Relaxed surfaces of Zr3AlC (Cmcm)

Miller indices refer to the conventional cell with roughly a = 3.4 Å, b = 11.7 Å, c = 9.2 Å. A slab's termination, or an adsorbate's site, needn't be the most stable one. Unless it was free, the lattice is the bulk crystal's, which may come from another functional.

A (010) slab (4 Al, 4 C and 12 Zr atoms), relaxed in RPBE:
20
Lattice="3.4224 0 0 0 9.2124 0 0 0 26.7235" pbc="T T F"
Al 0 2.303 7.69
Zr 0 5.077 8.995
Zr 0 8.742 8.995
Zr 1.711 2.303 9.963
C 1.711 4.643 10.389
C 1.711 9.175 10.389
Zr 1.711 6.909 11.034
Zr 0 0.366 11.917
Zr 0 4.241 11.917
Al 1.711 2.303 13.314
Al 0 6.909 13.41
Zr 1.711 4.972 14.806
Zr 1.711 8.847 14.806
Zr 0 2.303 15.69
C 0 0.037 16.335
C 0 4.569 16.335
Zr 0 6.909 16.76
Zr 1.711 0.47 17.728
Zr 1.711 4.136 17.728
Al 1.711 6.909 19.033

A (010) slab with H added as an adsorbate (8 Al, 8 C, 1 H and 24 Zr atoms), relaxed in RPBE with the first 28 atoms held:
41
Lattice="6.8449 0 0 0 9.2124 0 0 0 26.7235" pbc="T T F"
Al 0 2.303 6.44
Al 3.422 2.303 6.44
Zr 0 5.077 7.745
Zr 3.422 5.077 7.745
Zr 0 8.742 7.745
Zr 3.422 8.742 7.745
Zr 1.711 2.303 8.713
Zr 5.134 2.303 8.713
C 1.711 4.643 9.139
C 5.134 4.643 9.139
C 1.711 9.175 9.139
C 5.134 9.175 9.139
Zr 1.711 6.909 9.784
Zr 5.134 6.909 9.784
Zr 0 0.366 10.667
Zr 3.422 0.366 10.667
Zr 0 4.241 10.667
Zr 3.422 4.241 10.667
Al 1.711 2.303 12.064
Al 5.134 2.303 12.064
Al 0 6.909 12.16
Al 3.422 6.909 12.16
Zr 1.711 4.972 13.556
Zr 5.134 4.972 13.556
Zr 1.711 8.847 13.556
Zr 5.134 8.847 13.556
Zr 0 2.303 14.44
Zr 3.422 2.303 14.44
C 0 0.026 15.07
C 3.422 0.036 15.088
C 0 4.579 15.071
C 3.422 4.57 15.087
Zr 3.422 6.909 15.507
Zr 0 6.909 15.55
Zr 1.712 0.482 16.468
Zr 5.133 0.482 16.468
Zr 1.713 4.125 16.468
Zr 5.132 4.125 16.468
H 0 2.302 16.749
Al 1.754 6.911 17.793
Al 5.091 6.911 17.793

A (010) slab with H added as an adsorbate (8 Al, 8 C, 1 H and 24 Zr atoms), relaxed in RPBE with the first 28 atoms held:
41
Lattice="6.8449 0 0 0 9.2124 0 0 0 26.7235" pbc="T T F"
Al 0 2.303 6.44
Al 3.422 2.303 6.44
Zr 0 5.077 7.745
Zr 3.422 5.077 7.745
Zr 0 8.742 7.745
Zr 3.422 8.742 7.745
Zr 1.711 2.303 8.713
Zr 5.134 2.303 8.713
C 1.711 4.643 9.139
C 5.134 4.643 9.139
C 1.711 9.175 9.139
C 5.134 9.175 9.139
Zr 1.711 6.909 9.784
Zr 5.134 6.909 9.784
Zr 0 0.366 10.667
Zr 3.422 0.366 10.667
Zr 0 4.241 10.667
Zr 3.422 4.241 10.667
Al 1.711 2.303 12.064
Al 5.134 2.303 12.064
Al 0 6.909 12.16
Al 3.422 6.909 12.16
Zr 1.711 4.972 13.556
Zr 5.134 4.972 13.556
Zr 1.711 8.847 13.556
Zr 5.134 8.847 13.556
Zr 0 2.303 14.44
Zr 3.422 2.303 14.44
C 3.432 0.04 15.087
C 6.835 0.039 15.086
C 3.432 4.566 15.087
C 6.835 4.567 15.086
Zr 0.017 6.909 15.526
Zr 3.406 6.909 15.525
Zr 1.71 0.455 16.467
Zr 5.134 0.583 16.516
Zr 5.134 4.023 16.516
Zr 1.71 4.151 16.467
H 5.104 2.303 17.73
Al 1.713 6.909 17.796
Al 5.135 6.909 17.77

A (010) slab with H added as an adsorbate (8 Al, 8 C, 1 H and 24 Zr atoms), relaxed in RPBE with the first 28 atoms held:
41
Lattice="6.8449 0 0 0 9.2124 0 0 0 26.7235" pbc="T T F"
Al 0 2.303 6.44
Al 3.422 2.303 6.44
Zr 0 5.077 7.745
Zr 3.422 5.077 7.745
Zr 0 8.742 7.745
Zr 3.422 8.742 7.745
Zr 1.711 2.303 8.713
Zr 5.134 2.303 8.713
C 1.711 4.643 9.139
C 5.134 4.643 9.139
C 1.711 9.175 9.139
C 5.134 9.175 9.139
Zr 1.711 6.909 9.784
Zr 5.134 6.909 9.784
Zr 0 0.366 10.667
Zr 3.422 0.366 10.667
Zr 0 4.241 10.667
Zr 3.422 4.241 10.667
Al 1.711 2.303 12.064
Al 5.134 2.303 12.064
Al 0 6.909 12.16
Al 3.422 6.909 12.16
Zr 1.711 4.972 13.556
Zr 5.134 4.972 13.556
Zr 1.711 8.847 13.556
Zr 5.134 8.847 13.556
Zr 0 2.303 14.44
Zr 3.422 2.303 14.44
C 3.424 0.036 15.083
C 6.844 0.035 15.085
C 3.424 4.571 15.083
C 6.844 4.571 15.085
Zr 0.057 6.909 15.541
Zr 3.367 6.909 15.537
Zr 1.712 0.473 16.477
Zr 5.134 0.45 16.479
Zr 1.712 4.133 16.477
Zr 5.134 4.156 16.479
Al 5.13 6.909 17.728
Al 1.733 6.909 17.961
H 1.721 6.909 19.575

A (010) slab with OH added as an adsorbate (8 Al, 8 C, 1 H, 1 O and 24 Zr atoms), relaxed in RPBE with the first 28 atoms held:
42
Lattice="6.8449 0 0 0 9.2124 0 0 0 26.7235" pbc="T T F"
Al 0 2.303 6.44
Al 3.422 2.303 6.44
Zr 0 5.077 7.745
Zr 3.422 5.077 7.745
Zr 0 8.742 7.745
Zr 3.422 8.742 7.745
Zr 1.711 2.303 8.713
Zr 5.134 2.303 8.713
C 1.711 4.643 9.139
C 5.134 4.643 9.139
C 1.711 9.175 9.139
C 5.134 9.175 9.139
Zr 1.711 6.909 9.784
Zr 5.134 6.909 9.784
Zr 0 0.366 10.667
Zr 3.422 0.366 10.667
Zr 0 4.241 10.667
Zr 3.422 4.241 10.667
Al 1.711 2.303 12.064
Al 5.134 2.303 12.064
Al 0 6.909 12.16
Al 3.422 6.909 12.16
Zr 1.711 4.972 13.556
Zr 5.134 4.972 13.556
Zr 1.711 8.847 13.556
Zr 5.134 8.847 13.556
Zr 0 2.303 14.44
Zr 3.422 2.303 14.44
C 0.016 0.033 15.092
C 3.407 0.04 15.101
C 0.016 4.573 15.092
C 3.407 4.566 15.101
Zr 3.435 6.909 15.542
Zr 6.837 6.909 15.541
Zr 5.144 0.445 16.468
Zr 1.715 0.594 16.542
Zr 1.715 4.012 16.542
Zr 5.144 4.161 16.468
Al 1.715 6.909 17.79
Al 5.138 6.909 17.809
O 1.913 2.303 17.999
H 1.432 2.303 18.843

A (010) slab with OH added as an adsorbate (8 Al, 8 C, 1 H, 1 O and 24 Zr atoms), relaxed in RPBE with the first 28 atoms held:
42
Lattice="6.8449 0 0 0 9.2124 0 0 0 26.7235" pbc="T T F"
Al 0 2.303 6.44
Al 3.422 2.303 6.44
Zr 0 5.077 7.745
Zr 3.422 5.077 7.745
Zr 0 8.742 7.745
Zr 3.422 8.742 7.745
Zr 1.711 2.303 8.713
Zr 5.134 2.303 8.713
C 1.711 4.643 9.139
C 5.134 4.643 9.139
C 1.711 9.175 9.139
C 5.134 9.175 9.139
Zr 1.711 6.909 9.784
Zr 5.134 6.909 9.784
Zr 0 0.366 10.667
Zr 3.422 0.366 10.667
Zr 0 4.241 10.667
Zr 3.422 4.241 10.667
Al 1.711 2.303 12.064
Al 5.134 2.303 12.064
Al 0 6.909 12.16
Al 3.422 6.909 12.16
Zr 1.711 4.972 13.556
Zr 5.134 4.972 13.556
Zr 1.711 8.847 13.556
Zr 5.134 8.847 13.556
Zr 0 2.303 14.44
Zr 3.422 2.303 14.44
C 3.422 0.032 15.1
C 0 0.062 15.096
C 0 4.546 15.095
C 3.422 4.57 15.099
Zr 0 6.91 15.52
Zr 3.422 6.906 15.558
Zr 1.709 0.509 16.495
Zr 5.136 0.509 16.495
Zr 1.703 4.093 16.498
Zr 5.142 4.093 16.498
O 0 2.329 17.514
Al 1.662 6.91 17.792
Al 5.182 6.91 17.792
H 0 2.33 18.489

A (011) slab (4 Al, 4 C and 12 Zr atoms), relaxed in RPBE:
20
Lattice="3.4224 0 0 0 14.938 0 0 0 21.6283" pbc="T T F"
Zr 0 13.862 7.689
Zr 1.711 11.207 7.89
Zr 0 3.206 8.389
C 1.711 4.599 8.855
Al 1.711 0.875 8.973
Al 1.711 8.446 9.109
C 0 12.09 9.067
Zr 0 6.03 9.559
Zr 1.711 13.061 10.294
Zr 0 10.312 10.591
Zr 1.711 3.573 11.037
Zr 0 0.824 11.334
Zr 1.711 7.855 12.069
Al 0 5.439 12.52
C 1.711 1.795 12.561
Al 0 13.01 12.655
C 0 9.286 12.773
Zr 1.711 10.679 13.239
Zr 0 2.678 13.738
Zr 1.711 0.023 13.94

A (011) slab with H added as an adsorbate (8 Al, 8 C, 1 H and 24 Zr atoms), relaxed in RPBE with the first 20 atoms held:
41
Lattice="6.8449 0 0 0 14.938 0 0 0 21.6283" pbc="T T F"
Zr 0 13.862 6.439
Zr 3.422 13.862 6.439
Zr 1.711 11.207 6.64
Zr 5.134 11.207 6.64
Zr 0 3.206 7.139
Zr 3.422 3.206 7.139
C 1.711 4.599 7.605
C 5.134 4.599 7.605
Al 1.711 0.875 7.723
Al 5.134 0.875 7.723
C 0 12.09 7.817
C 3.422 12.09 7.817
Al 1.711 8.446 7.859
Al 5.134 8.446 7.859
Zr 0 6.03 8.309
Zr 3.422 6.03 8.309
Zr 1.711 13.061 9.044
Zr 5.134 13.061 9.044
Zr 0 10.312 9.341
Zr 3.422 10.312 9.341
Zr 1.703 3.574 9.798
Zr 5.142 3.575 9.798
Zr 0 0.815 10.083
Zr 3.423 0.815 10.091
Zr 1.71 7.855 10.806
Zr 5.134 7.854 10.806
C 1.711 1.786 11.323
C 5.134 1.786 11.324
Al 0.001 5.453 11.266
Al 3.422 5.451 11.26
Al 0 12.988 11.393
Al 3.423 12.981 11.393
C 0 9.276 11.516
C 3.422 9.281 11.521
Zr 1.71 10.669 11.992
Zr 5.135 10.669 11.992
Zr 0.001 2.696 12.467
Zr 3.422 2.667 12.47
Zr 1.701 14.918 12.671
Zr 5.143 14.918 12.672
H 0 0.906 13.65

A (011) slab with H added as an adsorbate (8 Al, 8 C, 1 H and 24 Zr atoms), relaxed in RPBE with the first 20 atoms held:
41
Lattice="6.8449 0 0 0 14.938 0 0 0 21.6283" pbc="T T F"
Zr 0 13.862 6.439
Zr 3.422 13.862 6.439
Zr 1.711 11.207 6.64
Zr 5.134 11.207 6.64
Zr 0 3.206 7.139
Zr 3.422 3.206 7.139
C 1.711 4.599 7.605
C 5.134 4.599 7.605
Al 1.711 0.875 7.723
Al 5.134 0.875 7.723
C 0 12.09 7.817
C 3.422 12.09 7.817
Al 1.711 8.446 7.859
Al 5.134 8.446 7.859
Zr 0 6.03 8.309
Zr 3.422 6.03 8.309
Zr 1.711 13.061 9.044
Zr 5.134 13.061 9.044
Zr 0 10.312 9.341
Zr 3.422 10.312 9.341
Zr 1.711 3.585 9.781
Zr 5.134 3.583 9.792
Zr 3.426 0.83 10.082
Zr 6.841 0.83 10.082
Zr 1.711 7.849 10.812
Zr 5.134 7.853 10.813
C 1.711 1.796 11.249
C 5.134 1.825 11.341
Al 0.001 5.438 11.271
Al 3.421 5.438 11.271
Al 0.025 13.012 11.415
Al 3.398 13.012 11.415
C 0 9.284 11.52
C 3.422 9.284 11.52
Zr 1.711 10.671 11.993
Zr 5.134 10.686 11.981
Zr 0.05 2.67 12.505
Zr 3.372 2.67 12.505
Zr 5.134 0.006 12.65
Zr 1.711 0.088 12.704
H 1.711 2.018 13.823

A (011) slab with OH added as an adsorbate (8 Al, 8 C, 1 H, 1 O and 24 Zr atoms), relaxed in RPBE with the first 20 atoms held:
42
Lattice="6.8449 0 0 0 14.938 0 0 0 21.6283" pbc="T T F"
Zr 0 13.862 6.439
Zr 3.422 13.862 6.439
Zr 1.711 11.207 6.64
Zr 5.134 11.207 6.64
Zr 0 3.206 7.139
Zr 3.422 3.206 7.139
C 1.711 4.599 7.605
C 5.134 4.599 7.605
Al 1.711 0.875 7.723
Al 5.134 0.875 7.723
C 0 12.09 7.817
C 3.422 12.09 7.817
Al 1.711 8.446 7.859
Al 5.134 8.446 7.859
Zr 0 6.03 8.309
Zr 3.422 6.03 8.309
Zr 1.711 13.061 9.044
Zr 5.134 13.061 9.044
Zr 0 10.312 9.341
Zr 3.422 10.312 9.341
Zr 1.701 3.576 9.792
Zr 5.144 3.577 9.794
Zr 0 0.817 10.088
Zr 3.423 0.812 10.092
Zr 1.71 7.855 10.804
Zr 5.135 7.854 10.804
C 1.707 1.785 11.331
C 5.137 1.785 11.332
Al 0.002 5.44 11.282
Al 3.42 5.46 11.252
Al 0 12.999 11.391
Al 3.422 12.977 11.399
C 0 9.275 11.519
C 3.423 9.278 11.518
Zr 1.71 10.667 11.99
Zr 5.134 10.667 11.99
Zr 3.421 2.699 12.449
Zr 0.001 2.686 12.47
Zr 1.71 14.927 12.688
Zr 5.135 14.928 12.688
O 0 0.786 13.978
H 6.844 0.945 14.936

A (011) slab with OH added as an adsorbate (8 Al, 8 C, 1 H, 1 O and 24 Zr atoms), relaxed in RPBE with the first 20 atoms held:
42
Lattice="6.8449 0 0 0 14.938 0 0 0 21.6283" pbc="T T F"
Zr 0 13.862 6.439
Zr 3.422 13.862 6.439
Zr 1.711 11.207 6.64
Zr 5.134 11.207 6.64
Zr 0 3.206 7.139
Zr 3.422 3.206 7.139
C 1.711 4.599 7.605
C 5.134 4.599 7.605
Al 1.711 0.875 7.723
Al 5.134 0.875 7.723
C 0 12.09 7.817
C 3.422 12.09 7.817
Al 1.711 8.446 7.859
Al 5.134 8.446 7.859
Zr 0 6.03 8.309
Zr 3.422 6.03 8.309
Zr 1.711 13.061 9.044
Zr 5.134 13.061 9.044
Zr 0 10.312 9.341
Zr 3.422 10.312 9.341
Zr 1.711 3.593 9.83
Zr 5.134 3.572 9.765
Zr 0.001 0.847 10.099
Zr 3.422 0.847 10.099
Zr 1.711 7.839 10.817
Zr 5.134 7.856 10.811
Al 3.47 5.447 11.243
Al 6.798 5.447 11.243
C 1.711 1.821 11.345
C 5.134 1.8 11.317
Al 0.031 12.999 11.396
Al 3.391 12.999 11.396
C 0.001 9.28 11.52
C 3.421 9.28 11.52
Zr 1.711 10.666 11.993
Zr 5.134 10.685 11.979
Zr 3.533 2.702 12.594
Zr 6.735 2.702 12.594
Zr 5.134 14.89 12.645
Zr 1.711 0.055 12.673
O 5.134 3.443 13.957
H 5.134 4.399 14.133
